Computed properties of RbPbP (P63mc)

RbPbP was derived from RbPbAs (P63mc; itself a constructed crystal) by replacing As by P.

HSE06: hybrid DFT (VASP), gave the structure
G0W0@PBE: many-body GW (ABINIT), at the HSE06 geometry
r2SCAN: meta-GGA DFT (VASP), relaxed for itself

Computing times, on virtual CPUs of a shared Intel Xeon server
Method | k-points | One run
HSE06 (VASP) | 5×5×2 | not given
r2SCAN (VASP) | 7×7×2 | not given
MVS (VASP) | 7×7×2 | not given
rSCAN (GPAW) | 7×7×2 | 2.4 min on 2 CPUs
Hartree-Fock (VASP) | 4×4×1 | not given
G0W0@PBE (ABINIT) | 3×3×1 | not given
evGW0@PBEsol (VASP) | 4×4×1 | not given
One run is the wall time to compute the 6-atom cell from scratch, at fixed geometry with those k-points, plus any analysis of its bands, orbitals and charges, which differs between methods. Semilocal runs correct the energies, forces and stresses of HSE06 (VASP) for a coarse k-mesh, and a single run's time leaves them out.

The G0W0@PBE k-mesh misses a band edge, which was reached by a step of 0.17 eV along the r2SCAN bands. Spin-orbit coupling is left out of the properties listed below, though the crystal holds Pb. The formation energy's elemental references include orthorhombic P. The HSE06 k-mesh is coarse, which can put its gap about 0.05 eV off. A review of the runs doubts the band gap from G0W0@PBE (ABINIT), as the step to a band edge, which was taken from another method's bands, may not hold here.

The crystal is hexagonal (P63mc). Its primitive cell in POSCAR format:
RbPbP
1.0
4.1864 0 0
-2.0932 3.6255 0
0 0 13.253
P Rb Pb
2 2 2
Direct
0.3333 0.6667 0.3283
0.6667 0.3333 0.8283
0.3333 0.6667 0.9975
0.6667 0.3333 0.4975
0 0 0.2308
0 0 0.7308

At 0 K, PBEsol in the program VASP finds no imaginary vibration at the zone centre.

Band gap (eV): HSE06 gives 0.83, G0W0@PBE gives 0.58, r2SCAN gives 0.68
Formation energy (eV/atom): HSE06 gives −0.287, r2SCAN gives −0.389
Volume per atom (Å³): HSE06 gives 33.52, r2SCAN gives 33.53
Harmonic-mean electron mass (m_e): HSE06 gives 0.160, r2SCAN gives 0.214

In HSE06 the gap is indirect. The self-consistent evGW0@PBEsol in the program VASP gives a band gap of 0.67 eV. Hartree-Fock typically makes a semiconductor's gap 5.9 eV too wide. Hartree-Fock in the program VASP disagrees on the band gap, giving 5.28 eV. MVS in the program VASP disagrees on the band gap, giving 1.11 eV.